Relaxed surfaces of Ag2GaBSe4 (I-4)

Miller indices refer to the conventional cell with roughly a = 5.9 Å, c = 10.4 Å. A slab's termination, or an adsorbate's site, needn't be the most stable one. Unless it was free, the lattice is the bulk crystal's, which may come from another functional.

A (101) slab (6 Ag, 3 B, 3 Ga and 12 Se atoms), relaxed in r2SCAN with the first 8 atoms held:
24
Lattice="5.8827 0 0 -2.9414 5.8674 0 0 0 28.8047" pbc="T T F"
Ag 2.941 2.918 12.29
Se 1.138 1.066 12.722
Ag 0 5.115 13.563
Se 4.244 3.213 14.545
Ga 0 1.444 14.835
Se 1.803 5.29 15.559
B 2.941 3.64 16.108
Se 1.639 2.072 16.515
Se 0.792 3.816 7.432
Ag 2.742 5.22 7.894
Ag 2.692 2.528 8.802
Se 1.396 0.307 9.509
Ga 0.113 4.321 9.65
Se -1.121 2.367 10.462
B -0.002 0.694 11.023
Se 1.634 5.015 11.436
Ag 0.102 5.853 17.497
Se -1.854 4.066 17.801
Ag 0.08 2.469 18.642
Se 4.418 0.433 19.7
Ga 2.877 4.251 19.94
B 2.631 0.546 20.5
Se 1.708 2.285 20.774
Se -1.127 4.833 21.333

A (110) slab (12 Ag, 6 B, 6 Ga and 24 Se atoms), relaxed in r2SCAN:
48
Lattice="8.3195 0 0 0 10.1537 0 0 0 26.8792" pbc="T T F"
Se 4.431 9.173 7.028
Se 0.123 4.04 7.198
B 1.19 2.782 7.948
Ag 2.977 7.434 7.986
Se 2.356 1.545 8.559
Se 6.481 6.767 8.709
Ga 4.74 9.606 9.24
Ga 8.041 5.193 9.403
Se 6.159 1.382 9.578
Ag 0.29 0.477 9.729
Ag 4.641 5.405 9.752
Se 1.999 6.124 9.861
Ag 2.008 2.416 11.165
Se 7.917 3.602 11.246
Ag 6.205 7.412 11.291
Se 3.8 8.751 11.297
B 6.233 2.378 11.386
B 2.123 7.505 11.4
Se 0.374 8.66 11.426
Se 4.462 3.508 11.491
Se 6.372 1.249 13.119
Se 2.235 6.447 13.195
Ag 0.045 5.053 13.355
Ga 0.028 10.006 13.425
Ga 4.131 4.929 13.454
Ag 4.115 10.13 13.524
Se 1.924 1.37 13.684
Se 6.107 6.326 13.76
Se 8.017 8.585 15.388
B 2.037 2.428 15.479
Se 3.786 3.583 15.453
B 6.246 7.455 15.494
Ag 6.274 2.335 15.588
Se 0.36 3.674 15.582
Se 4.562 8.679 15.633
Ag 2.151 7.492 15.714
Se 2.161 1.047 17.018
Ag 7.839 0.328 17.128
Ag 3.87 5.554 17.15
Se 6.32 6.459 17.301
Ga 4.439 0.116 17.477
Ga 7.739 4.53 17.64
Se 5.999 1.69 18.171
Se 1.804 6.622 18.321
Ag 1.183 2.358 18.893
B 2.97 7.859 18.932
Se 4.037 9.117 19.682
Se 8.048 4.096 19.852

A (101) slab (6 Ag, 3 B, 3 Ga and 12 Se atoms), relaxed in r2SCAN with the first 8 atoms held:
24
Lattice="5.8827 0 0 -2.9414 5.8674 0 0 0 28.6878" pbc="T T F"
Se 4.244 3.213 12.29
Ga 0 1.444 12.58
Se 1.803 5.29 13.304
B 2.941 3.64 13.853
Se 1.639 2.072 14.259
Ag 0 5.837 15.125
Se -1.803 3.985 15.557
Ag 0 2.166 16.398
Se 1.35 0.155 7.258
Se 4.761 2.142 7.969
Ga -0.283 4.351 8.245
B 0.068 0.655 8.75
Se 1.796 4.825 9.257
Ag 3.192 2.677 9.948
Se 1.14 1.086 10.477
Ag 0.017 5.08 11.204
Se 4.255 0.275 17.395
Ga 2.928 4.355 17.667
Se 1.798 2.322 18.391
B 2.989 0.703 19.001
Se -1.189 4.879 19.283
Ag -0.245 2.51 19.949
Ag 2.802 5.65 20.687
Se 3.672 1.104 20.882

A (102) slab (12 Ag, 6 B, 6 Ga and 24 Se atoms), relaxed in r2SCAN with the first 16 atoms held:
48
Lattice="5.8827 0 0 0 15.5411 0 0 0 24.5127" pbc="T T F"
Se 1.138 14.74 11.043
Se 1.639 3.361 11.113
Ag 2.941 1.09 11.242
B 2.941 4.975 11.242
Ga 2.941 8.861 11.242
Ag 2.941 12.746 11.242
Se 1.803 6.714 11.264
Se 1.302 10.628 11.547
Se 4.079 4.743 12.965
Se 4.58 8.905 13.034
Ag 0 2.749 13.164
Ag 0 6.634 13.164
B 0 10.519 13.164
Se 4.745 12.258 13.185
Ga 0 14.404 13.164
Se 4.244 0.63 13.469
Se 1.036 3.481 7.064
Se 1.473 7.948 7.072
Se 1.829 11.123 7.145
Se 1.179 14.936 7.66
Ag 2.285 5.612 7.793
B 2.459 9.375 7.876
Ag 2.631 1.678 7.951
Ga 2.592 13.126 8.187
Ag 0.07 7.015 9.15
Se 4.024 9.195 9.112
Ga 0.101 3.326 9.194
Ag 0.156 10.972 9.19
Se 4.666 13.233 9.264
B 5.865 14.99 9.334
Se 4.757 1.165 9.355
Se 4.212 5.045 9.572
Se 1.159 10.416 14.878
Se 1.669 14.387 14.949
Ga 2.887 4.356 15.043
Se 1.774 2.25 15.097
B 2.986 0.496 15.164
Ag 3.006 8.542 15.177
Se 1.386 6.33 15.406
Ag 3.287 12.276 15.431
B 5.552 6.242 16.326
Ag 5.5 2.148 16.468
Ga 5.393 10.052 16.548
Ag 5.478 13.908 16.576
Se 4.553 4.609 16.816
Se 3.81 0.336 16.975
Se 4.686 7.83 17.151
Se 4.421 11.738 17.716

A (121) slab (10 Ag, 5 B, 5 Ga and 20 Se atoms), relaxed in r2SCAN with the first 13 atoms held:
40
Lattice="6.5634 0 0 1.3457 10.511 0 0 0 26.8429" pbc="T T F"
Ag 3.282 0.823 11.366
Se 5.1 5.214 11.353
Ag 2.636 4.601 12.003
Se 3.976 8.888 12.293
B 1.991 8.379 12.639
Ga 6.563 1.646 13.276
Se 2.316 2.375 13.348
Se 1.789 6.529 13.563
Ag 5.918 5.424 13.913
Se 7.736 9.815 13.899
Ag 5.273 9.202 14.549
Se 5.267 2.978 14.84
B 3.282 2.469 15.186
Se 6.203 10.368 6.792
B 4.957 9.778 8.064
Se 4.932 3.621 8.279
Se 4.703 7.771 8.371
Se 2.164 0.434 8.927
Ga 2.891 2.686 8.944
Ag 7.315 10.402 9.073
Ag 2.45 6.808 9.328
Se 1.315 4.345 9.634
B 5.885 3.769 10.072
Ga 5.237 7.522 10.703
Se 7.537 8.369 10.828
Se 5.782 1.892 10.986
Ga 2.677 6.275 15.827
Se 5.002 6.959 15.92
Se 3.074 0.639 16.146
Se 2.29 3.878 16.344
Ag 1.836 10.164 16.391
Ag 6.377 3.367 17.316
Se 1.404 7.525 17.435
B 5.949 6.983 17.799
Ga 5.989 10.502 17.846
Ag 3.863 4.404 18.183
Se 6.533 1.033 18.656
Ag 2.859 9.327 18.862
Se 5.961 5.365 19.013
Se 5.305 8.577 19.044
